Relaxed structures from a DFT study of interstitial N at the coincidence interface of tetragonal MoSi2(110) with bcc Ta(110)

They can include metastable forms and reference structures, such as a clean host or a free molecule. Learned potentials proposed many of the starting structures, and made any amorphous part.

A periodic cell (Mo36NSi72Ta56), relaxed in r2SCAN with the first 32 atoms held:
165
Lattice="-4.5389 7.8367 0 -9.0132 -7.8367 0 0 0 23.0665" pbc="T T T"
Ta -7.262 -4.161 19.727
Ta -6.916 -1.426 19.727
Ta -9.531 -0.243 19.727
Ta -9.186 2.493 19.727
Ta -10.165 -5.786 19.816
Ta -9.807 -2.971 19.803
Ta -4.37 -2.616 19.803
Ta -12.435 -1.868 19.816
Ta -1.448 -0.834 19.837
Ta -4.012 0.199 19.816
Ta -12.077 0.948 19.803
Ta -6.64 1.302 19.803
Ta -3.717 3.084 19.837
Ta -6.282 4.118 19.816
Si -9.293 -4.247 22.044
Si -4.885 -1.34 22.044
Si -11.562 -0.328 22.044
Si -7.155 2.578 22.044
Si -7.066 -5.446 22.104
Si -4.842 -4.059 22.104
Mo -7.089 -2.794 22.148
Si -9.336 -1.528 22.104
Si -7.111 -0.141 22.104
Si -2.608 -0.109 22.122
Mo -9.358 1.125 22.148
Si -2.557 2.359 22.122
Si -4.878 3.809 22.122
Si -4.826 6.277 22.122
Mo -9.31 -6.772 22.207
Mo -11.579 -2.854 22.207
Mo -4.868 1.185 22.207
Mo -7.137 5.104 22.207
Si -8.213 -6.079 1.316
Mo -10.469 -4.772 1.321
Mo -5.964 -4.754 1.29
Si -8.216 -3.466 1.291
Si -10.483 -2.161 1.314
Si -5.981 -2.124 1.293
Mo -12.739 -0.853 1.32
Mo -8.233 -0.835 1.289
Mo -3.73 -0.819 1.321
Si -10.486 0.453 1.291
Si -5.984 0.49 1.313
Si -1.462 0.473 1.326
Si -8.251 1.795 1.293
Si -3.725 1.774 1.327
Mo -5.999 3.1 1.32
Si -8.254 4.408 1.315
Si -3.731 4.391 1.325
Si -5.994 5.693 1.328
Mo -9.351 -6.715 3.577
Si -7.086 -5.4 3.569
Si -9.368 -4.108 3.568
Si -4.861 -4.109 3.571
Mo -11.621 -2.797 3.573
Mo -7.107 -2.795 3.568
Si -9.355 -1.482 3.565
Si -4.847 -1.484 3.571
Si -11.638 -0.189 3.568
Si -7.128 -0.19 3.568
Si -2.611 -0.191 3.575
Mo -9.377 1.123 3.568
Mo -4.865 1.122 3.578
Si -7.117 2.434 3.57
Si -2.593 2.434 3.569
Si -4.882 3.726 3.57
Mo -7.135 5.041 3.578
Si -4.863 6.354 3.571
Si -8.243 -6.069 5.835
Mo -10.497 -4.757 5.82
Mo -5.982 -4.754 5.838
Si -8.228 -3.442 5.834
Si -10.513 -2.15 5.824
Si -6.003 -2.15 5.838
Mo -12.764 -0.841 5.823
Mo -8.25 -0.836 5.833
Mo -3.74 -0.838 5.832
Si -10.499 0.479 5.832
Si -5.991 0.474 5.839
Si -1.467 0.475 5.833
Si -8.274 1.768 5.839
Si -3.755 1.765 5.833
Mo -6.01 3.08 5.827
Si -8.261 4.393 5.839
Si -3.74 4.39 5.816
Si -6.026 5.685 5.833
Mo -9.356 -6.739 8.076
Si -7.11 -5.424 8.12
Si -9.373 -4.13 8.07
Si -4.877 -4.083 8.121
Mo -11.636 -2.814 8.063
Mo -7.128 -2.794 8.119
Si -9.38 -1.5 8.08
Si -4.879 -1.47 8.102
Si -11.647 -0.193 8.084
Si -7.14 -0.167 8.118
Si -2.614 -0.189 8.09
Mo -9.397 1.132 8.115
Mo -4.89 1.132 8.091
Si -7.147 2.448 8.097
Si -2.621 2.417 8.074
Si -4.888 3.724 8.075
Mo -7.162 5.054 8.092
Si -4.892 6.344 8.069
Mo -10.499 -4.816 10.228
Mo -6.004 -4.749 10.336
Si -8.288 -3.464 10.333
Si -10.519 -2.272 10.287
Mo -12.766 -0.886 10.257
Mo -8.29 -0.83 10.3
Mo -3.769 -0.787 10.285
Mo -6.042 3.129 10.273
Si -3.751 4.325 10.327
Si -6.043 5.754 10.341
Si -6.053 -2.093 10.431
Si -10.532 0.434 10.38
Si -1.442 0.387 10.362
Si -6.047 0.604 10.444
Si -8.303 1.821 10.377
Si -3.767 1.845 10.371
Si -8.326 4.52 10.44
Si -8.203 -6.191 10.451
Ta -2.573 1.085 12.645
Ta -2.44 3.854 12.617
Ta -4.856 5.081 12.634
Ta -8.972 -7.748 12.654
Ta -8.653 -4.848 12.668
Ta -7.99 -2.101 12.725
Ta -2.836 -1.745 12.678
Ta -10.787 -1.113 12.659
Ta -5.416 -0.617 12.726
Ta -10.614 1.705 12.748
Ta -5.128 2.186 12.687
Ta -7.696 3.277 12.695
Ta -5.597 -3.412 12.774
Ta -7.986 0.58 12.751
N -9.754 -2.988 13.016
Ta -10.133 -5.873 15.054
Ta -7.188 -4.192 15.103
Ta -9.804 -3.061 15.068
Ta -4.272 -2.519 15.133
Ta -12.405 -1.934 15.061
Ta -1.398 -0.826 15.089
Ta -9.461 -0.252 15.104
Ta -3.977 0.284 15.092
Ta -12.065 0.859 15.077
Ta -6.569 1.407 15.123
Ta -9.148 2.521 15.106
Ta -3.7 3.08 15.119
Ta -6.249 4.206 15.084
Ta -6.835 -1.371 15.164
Ta -8.996 -7.809 17.418
Ta -8.697 -5.005 17.395
Ta -5.761 -3.354 17.419
Ta -8.362 -2.222 17.424
Ta -2.849 -1.681 17.443
Ta -10.952 -1.1 17.391
Ta -5.435 -0.559 17.416
Ta -8.036 0.575 17.411
Ta -2.558 1.125 17.408
Ta -10.659 1.686 17.393
Ta -5.134 2.239 17.445
Ta -7.718 3.358 17.407
Ta -4.827 5.051 17.412
Ta -11.289 -3.902 17.452

A periodic cell (Mo36NSi72Ta56), relaxed in r2SCAN with the first 32 atoms held:
165
Lattice="-4.5389 7.8367 0 -9.0132 -7.8367 0 0 0 23.0665" pbc="T T T"
Ta -7.262 -4.161 19.727
Ta -6.916 -1.426 19.727
Ta -9.531 -0.243 19.727
Ta -9.186 2.493 19.727
Ta -10.165 -5.786 19.816
Ta -9.807 -2.971 19.803
Ta -4.37 -2.616 19.803
Ta -12.435 -1.868 19.816
Ta -1.448 -0.834 19.837
Ta -4.012 0.199 19.816
Ta -12.077 0.948 19.803
Ta -6.64 1.302 19.803
Ta -3.717 3.084 19.837
Ta -6.282 4.118 19.816
Si -9.293 -4.247 22.044
Si -4.885 -1.34 22.044
Si -11.562 -0.328 22.044
Si -7.155 2.578 22.044
Si -7.066 -5.446 22.104
Si -4.842 -4.059 22.104
Mo -7.089 -2.794 22.148
Si -9.336 -1.528 22.104
Si -7.111 -0.141 22.104
Si -2.608 -0.109 22.122
Mo -9.358 1.125 22.148
Si -2.557 2.359 22.122
Si -4.878 3.809 22.122
Si -4.826 6.277 22.122
Mo -9.31 -6.772 22.207
Mo -11.579 -2.854 22.207
Mo -4.868 1.185 22.207
Mo -7.137 5.104 22.207
Si -8.203 -6.077 1.316
Mo -10.459 -4.77 1.321
Mo -5.954 -4.752 1.29
Si -8.207 -3.464 1.292
Si -10.473 -2.159 1.315
Si -5.971 -2.123 1.292
Mo -12.728 -0.851 1.321
Mo -8.224 -0.834 1.288
Mo -3.719 -0.818 1.321
Si -10.476 0.455 1.292
Si -5.975 0.491 1.315
Si -1.451 0.474 1.327
Si -8.241 1.796 1.292
Si -3.714 1.776 1.327
Mo -5.989 3.101 1.321
Si -8.244 4.409 1.316
Si -3.72 4.393 1.327
Si -5.983 5.694 1.327
Mo -9.332 -6.712 3.578
Si -7.067 -5.398 3.57
Si -9.349 -4.105 3.569
Si -4.841 -4.107 3.57
Mo -11.601 -2.794 3.576
Mo -7.089 -2.793 3.568
Si -9.336 -1.479 3.567
Si -4.828 -1.482 3.571
Si -11.619 -0.186 3.571
Si -7.111 -0.189 3.567
Si -2.592 -0.188 3.573
Mo -9.358 1.125 3.568
Mo -4.846 1.125 3.576
Si -7.098 2.437 3.569
Si -2.573 2.438 3.572
Si -4.861 3.731 3.572
Mo -7.115 5.044 3.578
Si -4.842 6.357 3.573
Si -8.215 -6.064 5.837
Mo -10.467 -4.752 5.825
Mo -5.954 -4.752 5.838
Si -8.202 -3.44 5.836
Si -10.483 -2.146 5.829
Si -5.976 -2.149 5.838
Mo -12.735 -0.835 5.828
Mo -8.223 -0.834 5.835
Mo -3.712 -0.833 5.827
Si -10.471 0.48 5.838
Si -5.964 0.478 5.829
Si -1.437 0.478 5.834
Si -8.245 1.771 5.836
Si -3.725 1.771 5.829
Mo -5.98 3.084 5.825
Si -8.232 4.396 5.837
Si -3.708 4.397 5.829
Si -5.997 5.691 5.834
Mo -9.321 -6.733 8.085
Si -7.072 -5.422 8.116
Si -9.337 -4.119 8.096
Si -4.836 -4.083 8.116
Mo -11.594 -2.808 8.08
Mo -7.09 -2.793 8.115
Si -9.339 -1.504 8.106
Si -4.839 -1.47 8.088
Si -11.607 -0.199 8.088
Si -7.107 -0.165 8.106
Si -2.575 -0.184 8.084
Mo -9.357 1.125 8.115
Mo -4.852 1.139 8.08
Si -2.579 2.425 8.067
Si -7.11 2.451 8.096
Si -4.855 3.743 8.066
Mo -7.126 5.064 8.084
Si -4.858 6.352 8.084
Mo -10.459 -4.812 10.252
Mo -5.954 -4.753 10.329
Mo -12.719 -0.88 10.269
Mo -8.223 -0.834 10.32
Mo -3.728 -0.788 10.269
Si -3.764 1.831 10.302
Mo -5.988 3.143 10.252
Si -3.67 4.337 10.303
Si -8.167 -6.202 10.426
Si -8.211 -3.483 10.388
Si -10.418 -2.255 10.405
Si -5.976 -2.112 10.368
Si -10.47 0.444 10.368
Si -1.431 0.401 10.379
Si -6.029 0.586 10.405
Si -8.235 1.815 10.388
Si -8.28 4.534 10.425
Si -6.003 5.767 10.379
Ta -2.626 1.215 12.64
Ta -4.808 4.954 12.64
Ta -9.027 -7.761 12.665
Ta -8.619 -4.945 12.685
Ta -11.07 -3.701 12.651
Ta -2.882 -1.744 12.665
Ta -10.923 -0.965 12.669
Ta -5.525 -0.703 12.669
Ta -5.378 2.033 12.65
Ta -7.83 3.277 12.685
Ta -5.795 -3.386 12.754
Ta -8.371 -2.198 12.767
Ta -8.078 0.531 12.767
Ta -10.654 1.718 12.754
N -3.717 3.084 13.005
Ta -10.133 -5.858 15.071
Ta -7.25 -4.189 15.117
Ta -9.812 -3.046 15.143
Ta -4.335 -2.522 15.103
Ta -12.421 -1.923 15.072
Ta -6.918 -1.404 15.112
Ta -1.448 -0.834 15.07
Ta -9.53 -0.264 15.112
Ta -4.027 0.255 15.072
Ta -12.113 0.855 15.104
Ta -6.636 1.379 15.143
Ta -9.198 2.521 15.117
Ta -3.718 3.084 15.06
Ta -6.315 4.19 15.07
Ta -8.709 -5.023 17.403
Ta -5.778 -3.353 17.41
Ta -8.386 -2.231 17.413
Ta -2.872 -1.677 17.422
Ta -10.98 -1.098 17.401
Ta -5.468 -0.571 17.401
Ta -0.024 0.01 17.423
Ta -8.062 0.563 17.413
Ta -2.585 1.131 17.409
Ta -10.67 1.685 17.41
Ta -7.739 3.355 17.403
Ta -4.85 5.038 17.409
Ta -11.285 -3.896 17.453
Ta -5.163 2.228 17.453

A periodic cell (Mo36NSi72Ta56), relaxed in r2SCAN with the first 32 atoms held:
165
Lattice="-4.5389 7.8367 0 -9.0132 -7.8367 0 0 0 23.0665" pbc="T T T"
Ta -7.262 -4.161 19.727
Ta -6.916 -1.426 19.727
Ta -9.531 -0.243 19.727
Ta -9.186 2.493 19.727
Ta -10.165 -5.786 19.816
Ta -9.807 -2.971 19.803
Ta -4.37 -2.616 19.803
Ta -12.435 -1.868 19.816
Ta -1.448 -0.834 19.837
Ta -4.012 0.199 19.816
Ta -12.077 0.948 19.803
Ta -6.64 1.302 19.803
Ta -3.717 3.084 19.837
Ta -6.282 4.118 19.816
Si -9.293 -4.247 22.044
Si -4.885 -1.34 22.044
Si -11.562 -0.328 22.044
Si -7.155 2.578 22.044
Si -7.066 -5.446 22.104
Si -4.842 -4.059 22.104
Mo -7.089 -2.794 22.148
Si -9.336 -1.528 22.104
Si -7.111 -0.141 22.104
Si -2.608 -0.109 22.122
Mo -9.358 1.125 22.148
Si -2.557 2.359 22.122
Si -4.878 3.809 22.122
Si -4.826 6.277 22.122
Mo -9.31 -6.772 22.207
Mo -11.579 -2.854 22.207
Mo -4.868 1.185 22.207
Mo -7.137 5.104 22.207
Si -8.208 -6.081 1.317
Mo -10.464 -4.772 1.322
Mo -5.959 -4.755 1.29
Si -8.211 -3.467 1.293
Si -10.478 -2.162 1.316
Si -5.976 -2.125 1.294
Mo -12.733 -0.854 1.322
Mo -8.228 -0.837 1.29
Mo -3.724 -0.82 1.322
Si -10.481 0.452 1.292
Si -5.979 0.489 1.316
Si -1.456 0.471 1.328
Si -8.246 1.793 1.293
Si -3.719 1.773 1.329
Mo -5.994 3.098 1.321
Si -8.249 4.407 1.316
Si -3.726 4.39 1.327
Si -5.988 5.692 1.328
Mo -9.341 -6.718 3.58
Si -7.077 -5.403 3.571
Si -9.359 -4.11 3.572
Si -4.852 -4.112 3.571
Mo -11.611 -2.798 3.579
Mo -7.098 -2.798 3.57
Si -9.345 -1.485 3.57
Si -4.837 -1.486 3.572
Si -11.628 -0.191 3.571
Si -7.12 -0.194 3.57
Si -2.601 -0.193 3.575
Mo -9.368 1.12 3.569
Mo -4.855 1.12 3.579
Si -7.107 2.431 3.57
Si -2.583 2.433 3.574
Si -4.871 3.725 3.574
Mo -7.125 5.038 3.578
Si -4.853 6.351 3.574
Si -8.23 -6.072 5.84
Mo -10.481 -4.761 5.826
Mo -5.969 -4.76 5.839
Si -8.215 -3.447 5.839
Si -10.497 -2.154 5.834
Si -5.99 -2.155 5.84
Mo -12.751 -0.841 5.831
Mo -8.238 -0.841 5.837
Mo -3.724 -0.842 5.83
Si -10.485 0.472 5.838
Si -5.976 0.47 5.837
Si -1.452 0.472 5.836
Si -8.26 1.763 5.837
Si -3.739 1.763 5.835
Mo -5.996 3.077 5.827
Si -8.248 4.389 5.835
Si -3.722 4.388 5.83
Si -6.01 5.682 5.834
Mo -9.343 -6.738 8.091
Si -7.093 -5.431 8.118
Si -9.358 -4.129 8.092
Si -4.857 -4.09 8.117
Mo -11.606 -2.829 8.076
Mo -7.108 -2.8 8.117
Si -9.357 -1.513 8.108
Si -4.86 -1.476 8.094
Si -11.627 -0.21 8.095
Si -7.123 -0.172 8.115
Si -2.593 -0.191 8.088
Mo -9.378 1.118 8.117
Mo -4.868 1.129 8.084
Si -7.13 2.437 8.089
Si -2.599 2.418 8.081
Si -4.867 3.721 8.073
Mo -7.143 5.048 8.087
Si -4.87 6.336 8.076
Mo -12.746 -0.908 10.244
Mo -10.473 -4.818 10.275
Mo -5.981 -4.745 10.327
Mo -8.241 -0.842 10.325
Mo -3.753 -0.783 10.271
Mo -6.023 3.11 10.255
Si -3.717 4.292 10.323
Si -6.051 5.746 10.328
Si -8.247 -3.492 10.365
Si -10.451 -2.283 10.396
Si -6.014 -2.107 10.387
Si -10.498 0.45 10.36
Si -1.417 0.379 10.398
Si -6.038 0.594 10.425
Si -8.272 1.812 10.387
Si -3.755 1.83 10.354
Si -8.311 4.523 10.435
Si -8.183 -6.225 10.454
Ta -10.663 -0.916 12.631
Ta -5.028 4.902 12.583
Ta -8.966 -7.781 12.691
Ta -8.665 -4.925 12.675
Ta -11.31 -3.748 12.671
Ta -8.255 -2.228 12.744
Ta -2.906 -1.715 12.67
Ta -5.474 -0.656 12.692
Ta -2.562 1.149 12.651
Ta -10.633 1.765 12.743
Ta -5.15 2.104 12.666
Ta -7.747 3.278 12.686
Ta -5.721 -3.382 12.77
Ta -7.997 0.546 12.762
N -12.416 -1.811 12.958
Ta -10.148 -5.844 15.039
Ta -12.414 -1.926 15.04
Ta -7.243 -4.185 15.095
Ta -9.806 -3.045 15.105
Ta -4.318 -2.52 15.123
Ta -6.879 -1.392 15.117
Ta -1.455 -0.821 15.096
Ta -9.471 -0.249 15.128
Ta -3.992 0.292 15.071
Ta -12.072 0.892 15.11
Ta -6.586 1.391 15.119
Ta -9.164 2.533 15.11
Ta -3.71 3.088 15.089
Ta -6.294 4.188 15.09
Ta -9.014 -7.819 17.432
Ta -8.708 -5.016 17.388
Ta -11.292 -3.886 17.43
Ta -5.774 -3.35 17.411
Ta -8.384 -2.232 17.407
Ta -2.869 -1.675 17.438
Ta -10.96 -1.087 17.411
Ta -5.452 -0.564 17.402
Ta -8.036 0.57 17.412
Ta -2.562 1.14 17.402
Ta -10.654 1.693 17.408
Ta -5.139 2.237 17.434
Ta -7.729 3.355 17.403
Ta -4.852 5.046 17.423

A periodic cell (Mo36NSi72Ta56), relaxed in r2SCAN with the first 32 atoms held:
165
Lattice="-4.5389 7.8367 0 -9.0132 -7.8367 0 0 0 23.0665" pbc="T T T"
Ta -7.262 -4.161 19.727
Ta -6.916 -1.426 19.727
Ta -9.531 -0.243 19.727
Ta -9.186 2.493 19.727
Ta -10.165 -5.786 19.816
Ta -9.807 -2.971 19.803
Ta -4.37 -2.616 19.803
Ta -12.435 -1.868 19.816
Ta -1.448 -0.834 19.837
Ta -4.012 0.199 19.816
Ta -12.077 0.948 19.803
Ta -6.64 1.302 19.803
Ta -3.717 3.084 19.837
Ta -6.282 4.118 19.816
Si -9.293 -4.247 22.044
Si -4.885 -1.34 22.044
Si -11.562 -0.328 22.044
Si -7.155 2.578 22.044
Si -7.066 -5.446 22.104
Si -4.842 -4.059 22.104
Mo -7.089 -2.794 22.148
Si -9.336 -1.528 22.104
Si -7.111 -0.141 22.104
Si -2.608 -0.109 22.122
Mo -9.358 1.125 22.148
Si -2.557 2.359 22.122
Si -4.878 3.809 22.122
Si -4.826 6.277 22.122
Mo -9.31 -6.772 22.207
Mo -11.579 -2.854 22.207
Mo -4.868 1.185 22.207
Mo -7.137 5.104 22.207
Si -8.21 -6.081 1.315
Mo -10.466 -4.774 1.321
Mo -5.961 -4.756 1.289
Si -8.214 -3.468 1.291
Si -10.48 -2.164 1.315
Si -5.978 -2.126 1.292
Mo -12.735 -0.855 1.32
Mo -8.23 -0.838 1.29
Mo -3.727 -0.821 1.321
Si -10.482 0.45 1.29
Si -5.981 0.488 1.314
Si -1.458 0.47 1.325
Si -8.247 1.793 1.292
Si -3.721 1.773 1.327
Mo -5.996 3.098 1.32
Si -8.251 4.406 1.313
Si -3.727 4.388 1.325
Si -5.99 5.691 1.327
Mo -9.345 -6.719 3.576
Si -7.08 -5.405 3.566
Si -9.363 -4.112 3.57
Si -4.854 -4.114 3.568
Mo -11.615 -2.802 3.577
Mo -7.102 -2.8 3.568
Si -9.35 -1.487 3.566
Si -4.841 -1.488 3.569
Si -11.633 -0.194 3.567
Si -7.122 -0.195 3.566
Si -2.605 -0.195 3.572
Mo -9.37 1.118 3.566
Mo -4.858 1.118 3.578
Si -7.109 2.431 3.57
Si -2.586 2.431 3.572
Si -4.874 3.723 3.574
Mo -7.128 5.036 3.577
Si -4.856 6.348 3.569
Si -8.235 -6.073 5.833
Mo -10.487 -4.763 5.828
Mo -5.973 -4.763 5.833
Si -8.22 -3.45 5.834
Si -10.505 -2.159 5.832
Si -5.995 -2.159 5.835
Mo -12.758 -0.848 5.82
Mo -8.241 -0.845 5.832
Mo -3.729 -0.844 5.827
Si -10.49 0.469 5.826
Si -5.98 0.468 5.835
Si -1.458 0.47 5.828
Si -8.261 1.762 5.831
Si -3.745 1.762 5.834
Mo -5.998 3.074 5.831
Si -8.249 4.385 5.835
Si -3.729 4.384 5.834
Si -6.016 5.677 5.83
Mo -9.351 -6.738 8.077
Si -7.101 -5.429 8.109
Si -9.359 -4.129 8.095
Si -4.86 -4.094 8.107
Mo -11.62 -2.827 8.083
Mo -7.109 -2.808 8.112
Si -9.368 -1.521 8.095
Si -4.862 -1.482 8.086
Si -11.641 -0.214 8.066
Si -7.129 -0.18 8.104
Si -2.599 -0.198 8.074
Mo -9.387 1.121 8.098
Mo -4.879 1.128 8.092
Si -7.134 2.438 8.099
Si -2.609 2.42 8.082
Si -4.875 3.715 8.104
Mo -7.144 5.038 8.091
Si -4.886 6.334 8.064
Mo -12.766 -0.912 10.231
Mo -10.463 -4.823 10.269
Mo -5.988 -4.766 10.329
Mo -8.24 -0.831 10.267
Mo -3.747 -0.795 10.258
Si -10.549 0.406 10.281
Mo -6.05 3.101 10.311
Si -8.189 -6.219 10.427
Si -8.219 -3.46 10.414
Si -10.451 -2.295 10.399
Si -6 -2.109 10.374
Si -1.444 0.375 10.35
Si -6.014 0.551 10.404
Si -8.324 1.81 10.358
Si -3.753 1.822 10.36
Si -3.713 4.302 10.387
Si -8.318 4.528 10.421
Si -6.027 5.734 10.354
Ta -11.157 -1.115 12.619
Ta -2.556 1.136 12.646
Ta -9.054 -7.704 12.668
Ta -8.621 -4.919 12.672
Ta -11.279 -3.877 12.674
Ta -5.794 -3.385 12.743
Ta -2.84 -1.713 12.675
Ta -5.38 -0.676 12.687
Ta -7.694 0.696 12.68
Ta -10.52 1.629 12.733
Ta -5.074 2.215 12.701
Ta -7.753 3.365 12.701
Ta -4.84 5.076 12.659
Ta -8.437 -2.111 12.763
N -9.42 -0.205 13.079
Ta -10.124 -5.846 15.066
Ta -7.235 -4.189 15.068
Ta -9.826 -3.06 15.097
Ta -4.32 -2.52 15.1
Ta -6.863 -1.382 15.097
Ta -1.431 -0.817 15.109
Ta -9.497 -0.255 15.112
Ta -3.976 0.288 15.084
Ta -12.104 0.869 15.106
Ta -6.533 1.429 15.131
Ta -9.141 2.558 15.112
Ta -3.687 3.097 15.111
Ta -6.257 4.223 15.082
Ta -3.42 5.901 15.095
Ta -9.017 -7.808 17.44
Ta -8.683 -5.005 17.386
Ta -11.28 -3.896 17.437
Ta -5.776 -3.346 17.402
Ta -8.387 -2.215 17.406
Ta -2.873 -1.676 17.441
Ta -10.985 -1.103 17.428
Ta -5.45 -0.564 17.403
Ta -8.018 0.581 17.433
Ta -2.563 1.132 17.416
Ta -10.646 1.687 17.409
Ta -5.125 2.243 17.445
Ta -7.725 3.365 17.404
Ta -4.841 5.054 17.416

A periodic cell (Mo36NSi72Ta56), relaxed in r2SCAN with the first 32 atoms held:
165
Lattice="-4.5389 7.8367 0 -9.0132 -7.8367 0 0 0 23.0665" pbc="T T T"
Ta -7.262 -4.161 19.727
Ta -6.916 -1.426 19.727
Ta -9.531 -0.243 19.727
Ta -9.186 2.493 19.727
Ta -10.165 -5.786 19.816
Ta -9.807 -2.971 19.803
Ta -4.37 -2.616 19.803
Ta -12.435 -1.868 19.816
Ta -1.448 -0.834 19.837
Ta -4.012 0.199 19.816
Ta -12.077 0.948 19.803
Ta -6.64 1.302 19.803
Ta -3.717 3.084 19.837
Ta -6.282 4.118 19.816
Si -9.293 -4.247 22.044
Si -4.885 -1.34 22.044
Si -11.562 -0.328 22.044
Si -7.155 2.578 22.044
Si -7.066 -5.446 22.104
Si -4.842 -4.059 22.104
Mo -7.089 -2.794 22.148
Si -9.336 -1.528 22.104
Si -7.111 -0.141 22.104
Si -2.608 -0.109 22.122
Mo -9.358 1.125 22.148
Si -2.557 2.359 22.122
Si -4.878 3.809 22.122
Si -4.826 6.277 22.122
Mo -9.31 -6.772 22.207
Mo -11.579 -2.854 22.207
Mo -4.868 1.185 22.207
Mo -7.137 5.104 22.207
Si -8.211 -6.08 1.315
Mo -10.467 -4.772 1.321
Mo -5.962 -4.755 1.291
Si -8.215 -3.467 1.29
Si -10.481 -2.162 1.316
Si -5.979 -2.124 1.292
Mo -12.736 -0.854 1.322
Mo -8.231 -0.836 1.291
Mo -3.728 -0.819 1.32
Si -10.484 0.452 1.292
Si -5.982 0.49 1.314
Si -1.458 0.471 1.325
Si -8.248 1.794 1.293
Si -3.722 1.774 1.327
Mo -5.997 3.099 1.322
Si -8.251 4.407 1.315
Si -3.729 4.39 1.326
Si -5.991 5.692 1.328
Mo -9.346 -6.716 3.577
Si -7.081 -5.403 3.568
Si -9.364 -4.11 3.568
Si -4.855 -4.111 3.57
Mo -11.617 -2.799 3.577
Mo -7.104 -2.798 3.568
Si -9.352 -1.484 3.567
Si -4.843 -1.486 3.57
Si -11.634 -0.191 3.57
Si -7.125 -0.192 3.567
Si -2.605 -0.192 3.57
Mo -9.372 1.121 3.571
Mo -4.861 1.121 3.578
Si -7.112 2.434 3.572
Si -2.588 2.433 3.57
Si -4.877 3.726 3.575
Mo -7.13 5.04 3.579
Si -4.857 6.351 3.572
Si -8.236 -6.071 5.835
Mo -10.489 -4.76 5.824
Mo -5.974 -4.758 5.839
Si -8.223 -3.445 5.831
Si -10.508 -2.153 5.832
Si -6.001 -2.155 5.832
Mo -12.758 -0.842 5.826
Mo -8.246 -0.84 5.834
Mo -3.731 -0.84 5.825
Si -10.49 0.474 5.837
Si -5.986 0.476 5.833
Si -1.461 0.472 5.828
Si -8.266 1.766 5.841
Si -3.749 1.767 5.832
Mo -6.004 3.08 5.832
Si -8.252 4.39 5.84
Si -3.732 4.389 5.832
Si -6.018 5.682 5.836
Mo -9.351 -6.741 8.079
Si -7.101 -5.428 8.113
Si -9.373 -4.13 8.081
Si -4.863 -4.091 8.123
Mo -11.623 -2.822 8.079
Mo -7.122 -2.801 8.11
Si -9.377 -1.512 8.101
Si -4.857 -1.457 8.056
Si -11.636 -0.208 8.084
Si -7.137 -0.173 8.114
Si -2.602 -0.189 8.086
Mo -9.383 1.123 8.118
Mo -4.88 1.139 8.079
Si -7.139 2.446 8.112
Si -2.613 2.421 8.073
Si -4.875 3.726 8.091
Mo -7.151 5.051 8.098
Si -4.881 6.34 8.074
Mo -10.486 -4.831 10.254
Mo -5.998 -4.748 10.328
Si -8.29 -3.534 10.348
Si -5.962 -2.074 10.283
Mo -12.742 -0.909 10.256
Mo -8.285 -0.866 10.296
Mo -3.762 -0.784 10.267
Si -10.518 0.415 10.348
Mo -6.037 3.128 10.291
Si -6.023 5.75 10.346
Si -8.186 -6.221 10.412
Si -10.458 -2.307 10.435
Si -1.428 0.381 10.373
Si -5.983 0.615 10.422
Si -8.312 1.791 10.423
Si -3.749 1.829 10.356
Si -3.709 4.298 10.37
Si -8.314 4.531 10.475
N -6.846 -1.542 11.841
Ta -2.535 1.149 12.649
Ta -4.831 5.066 12.647
Ta -8.982 -7.743 12.665
Ta -8.619 -4.961 12.668
Ta -11.27 -3.821 12.666
Ta -2.82 -1.756 12.678
Ta -10.927 -0.998 12.655
Ta -7.858 0.461 12.727
Ta -10.539 1.717 12.718
Ta -5.079 2.233 12.691
Ta -7.732 3.248 12.703
Ta -5.751 -3.335 12.77
Ta -8.454 -2.282 12.865
Ta -5.272 -0.543 12.867
Ta -10.121 -5.862 15.059
Ta -7.223 -4.194 15.077
Ta -9.844 -3.075 15.149
Ta -4.297 -2.517 15.113
Ta -12.407 -1.926 15.06
Ta -1.399 -0.829 15.102
Ta -9.492 -0.272 15.067
Ta -3.941 0.314 15.129
Ta -12.062 0.865 15.085
Ta -6.559 1.396 15.092
Ta -9.149 2.529 15.062
Ta -3.677 3.114 15.095
Ta -6.257 4.201 15.069
Ta -6.882 -1.401 15.205
Ta -9.004 -7.819 17.433
Ta -8.684 -5.02 17.386
Ta -11.284 -3.894 17.435
Ta -5.767 -3.347 17.411
Ta -8.388 -2.23 17.427
Ta -2.858 -1.688 17.441
Ta -10.963 -1.087 17.389
Ta -5.441 -0.558 17.427
Ta -8.033 0.57 17.401
Ta -2.554 1.13 17.411
Ta -10.641 1.688 17.383
Ta -5.136 2.246 17.433
Ta -7.728 3.352 17.378
Ta -4.834 5.053 17.409
